Relaxed structures: In0.1875Ga0.8125As0.6875Sb0.3125/GaAs0.5Sb0.5 on InP(001)

Each layer is strained to the substrate's lattice, and an alloy is one quasirandom cell.

A superlattice of the two layers (As32Ga44In4Sb16), relaxed in r2SCAN:
96
Lattice="8.3226 0 0 0 8.3226 0 0 0 35.2167" pbc="T T T"
In 0.067 0.008 0.695
Ga 4.093 0.094 0.771
Ga 0.009 4.146 0.754
Ga 4.154 4.08 0.792
As 2.092 4.139 2.189
As 6.232 4.128 2.183
As 2.155 0.025 2.27
Sb 6.173 0.032 2.321
Ga 2.119 6.226 3.594
Ga 2.105 2.101 3.654
Ga 6.213 6.114 3.662
Ga 6.226 2.211 3.762
As 0.013 6.153 4.949
As 0.034 2.178 5.038
As 4.132 2.098 5.148
As 4.155 6.223 5.056
Ga 0.074 4.197 6.436
Ga 4.075 4.207 6.469
Ga 4.171 8.27 6.537
In 8.299 8.298 6.499
As 2.068 4.282 7.859
Sb 6.236 4.177 7.972
As 2.155 8.199 7.973
As 6.161 8.293 8.071
In 2.117 2.126 9.33
Ga 2.034 6.186 9.431
Ga 6.186 2.007 9.477
Ga 6.295 6.296 9.557
As 0.043 6.15 10.929
Sb 8.274 2.167 11.015
Sb 4.121 6.226 11.063
Sb 4.185 2.099 11.158
In 0.126 8.21 12.539
Ga 8.316 4.268 12.592
Ga 4.177 4.198 12.729
Ga 4.037 8.296 12.656
As 2.061 4.195 14.066
As 6.271 4.22 14.092
Sb 6.184 8.292 14.113
As 2.144 8.305 14.198
Ga 2.084 2.123 15.499
Ga 6.247 2.176 15.517
Ga 2.093 6.212 15.556
Ga 6.24 6.171 15.612
As 4.171 2.118 16.912
As 8.321 2.095 16.886
As 0.008 6.233 16.952
As 4.163 6.212 16.97
Ga 4.168 0.012 18.317
Ga 8.32 0.031 18.306
Ga 8.272 4.135 18.288
Ga 4.227 4.153 18.339
As 2.07 0.028 19.717
As 6.255 0.017 19.705
As 6.267 4.143 19.734
Sb 2.068 4.149 19.822
Ga 6.252 2.068 21.148
Ga 6.311 6.25 21.081
Ga 1.993 6.377 21.201
Ga 2.079 1.961 21.269
As 4.2 2.028 22.602
As 8.291 2.04 22.596
Sb 4.189 6.275 22.648
As 8.279 6.287 22.587
Ga 8.317 4.161 23.926
Ga 8.228 0.006 24.037
Ga 4.164 4.029 24.041
Ga 4.275 0.113 24.157
Sb 2.052 0.036 25.589
As 6.29 0.046 25.567
Sb 2.043 4.117 25.58
Sb 6.277 4.13 25.576
Ga 6.249 6.366 26.992
Ga 6.352 1.969 27.112
Ga 2.083 6.24 27.116
Ga 1.958 2.073 27.237
Sb 4.197 2.033 28.646
Sb 4.21 6.293 28.642
Sb 8.282 6.271 28.644
As 8.273 2.029 28.666
Ga 8.198 4.051 30.076
Ga 4.309 4.161 30.144
Ga 8.316 0.089 30.213
Ga 4.162 0.005 30.318
Sb 2.077 4.138 31.519
As 6.267 4.127 31.624
As 2.042 0.039 31.666
As 6.276 0.027 31.669
Ga 6.331 6.225 32.994
Ga 1.977 6.286 33.014
Ga 2.095 2.059 33.117
Ga 6.233 2.09 33.097
As 4.154 2.083 34.527
As 0.006 2.18 34.454
As 8.319 6.14 34.461
Sb 4.151 6.248 34.498
